Relaxed surfaces of MgAu (Pm-3m)

Miller indices refer to the conventional cell with roughly a = 3.3 Å. A slab's termination, or an adsorbate's site, needn't be the most stable one. Unless it was free, the lattice is the bulk crystal's, which may come from another functional.

A (110) slab (4 Au and 4 Mg atoms), relaxed in RPBE:
8
Lattice="3.3425 0 0 0 4.7269 0 0 0 21.4104" pbc="T T F"
Mg 0 0 7.149
Au 1.671 2.363 7.193
Mg 0 2.363 9.507
Au 1.671 0 9.551
Mg 0 0 11.903
Au 1.671 2.363 11.859
Au 1.671 0 14.217
Mg 0 2.363 14.261

A (110) slab with Cl added as an adsorbate (8 Au, 1 Cl and 8 Mg atoms), relaxed in RPBE with the first 8 atoms held:
17
Lattice="3.3425 4.7269 0 -3.3425 4.7269 0 0 0 21.4104" pbc="T T F"
Mg 0 0 5.899
Au -1.671 2.363 5.943
Au 1.671 2.363 5.943
Mg 0 4.727 5.899
Mg 0 2.363 8.257
Au -1.671 4.727 8.301
Au 1.671 4.727 8.301
Mg 0 7.09 8.257
Mg -0.002 4.733 10.541
Au -1.662 2.358 10.576
Mg 0.001 9.443 10.62
Au 1.663 2.361 10.745
Au -1.576 4.553 12.772
Au 1.575 4.876 12.769
Mg 0.072 2.273 13.192
Mg -0.075 7.15 13.185
Cl 1.671 2.369 15.08

A (110) slab with Cl added as an adsorbate (8 Au, 1 Cl and 8 Mg atoms), relaxed in RPBE with the first 8 atoms held:
17
Lattice="3.3425 4.7269 0 -3.3425 4.7269 0 0 0 21.4104" pbc="T T F"
Mg 0 0 5.899
Au -1.671 2.363 5.943
Au 1.671 2.363 5.943
Mg 0 4.727 5.899
Mg 0 2.363 8.257
Au -1.671 4.727 8.301
Au 1.671 4.727 8.301
Mg 0 7.09 8.257
Mg 0 9.396 10.549
Mg 0 4.729 10.62
Au -1.608 2.342 10.658
Au 1.608 2.342 10.658
Au -1.789 4.655 12.788
Au 1.789 4.655 12.788
Mg 0 6.947 12.975
Mg 0 2.283 13.189
Cl 0 3.186 15.302
